Relaxed point defects in K2PaBiO6 (P23)

Each is one defect in a periodic cell, named by the atoms that it adds and removes. Nearby atoms may have rearranged, and its site needn't be the most stable one. Unless it was free, the lattice is the bulk crystal's, which may come from another functional.

One O vacancy (Bi6K12O35Pa6), relaxed in r2SCAN:
59
Lattice="10.2831 0 0 0 10.2831 0 0 0 10.2831" pbc="T T T"
Bi 3.56 5.101 0.006
O 0.086 6.405 0.022
O 6.94 7.236 0.005
O 3.506 7.221 0.081
O 5.207 5.103 1.384
K 8.731 1.604 1.486
O 8.126 5.083 1.635
K 1.604 8.571 1.595
Pa 0.051 5.051 1.706
O 2.28 5.079 1.665
O 5.199 1.619 2.186
O 5.303 8.644 2.177
K 2.61 2.433 2.52
K 7.745 7.653 2.615
O 0.036 3.344 2.881
O 0.11 6.76 3.087
K 3.712 6.868 3.314
O 7.347 0.118 3.423
O 3.131 10.096 3.389
K 6.897 3.459 3.47
Bi 5.236 10.273 3.493
O 0.097 10.193 3.805
Pa 8.679 0.108 5.127
O 5.179 1.355 5.146
O 8.817 2.279 5.136
Bi 0.2 3.514 5.137
O 1.697 7.911 5.126
O 5.258 8.858 5.116
Pa 1.838 10.175 5.14
O 1.86 1.993 5.169
O 8.897 5.278 5.169
Bi 10.131 6.921 5.155
O 8.55 8.181 5.208
O 0.095 10.217 6.463
K 6.743 6.65 6.732
O 7.349 0.071 6.826
Bi 5.246 10.229 6.769
K 3.681 3.316 6.886
O 3.142 10.168 6.882
O 0.116 6.785 7.222
O 0.12 3.386 7.375
K 7.71 2.677 7.619
K 2.714 7.614 7.708
O 5.205 1.578 8.082
O 5.336 8.59 8.068
K 8.627 8.61 8.539
K 1.644 1.529 8.612
Pa 0.062 5.077 8.589
O 2.285 5.096 8.63
O 8.133 5.17 8.636
O 5.202 5.142 8.888
O 3.499 2.985 10.203
Pa 5.216 1.677 10.27
O 6.916 3.008 10.27
O 0.044 3.736 10.274
Bi 6.842 5.121 10.277
Pa 5.236 8.541 10.274
O 3.899 10.232 10.267
O 6.557 10.265 10.272
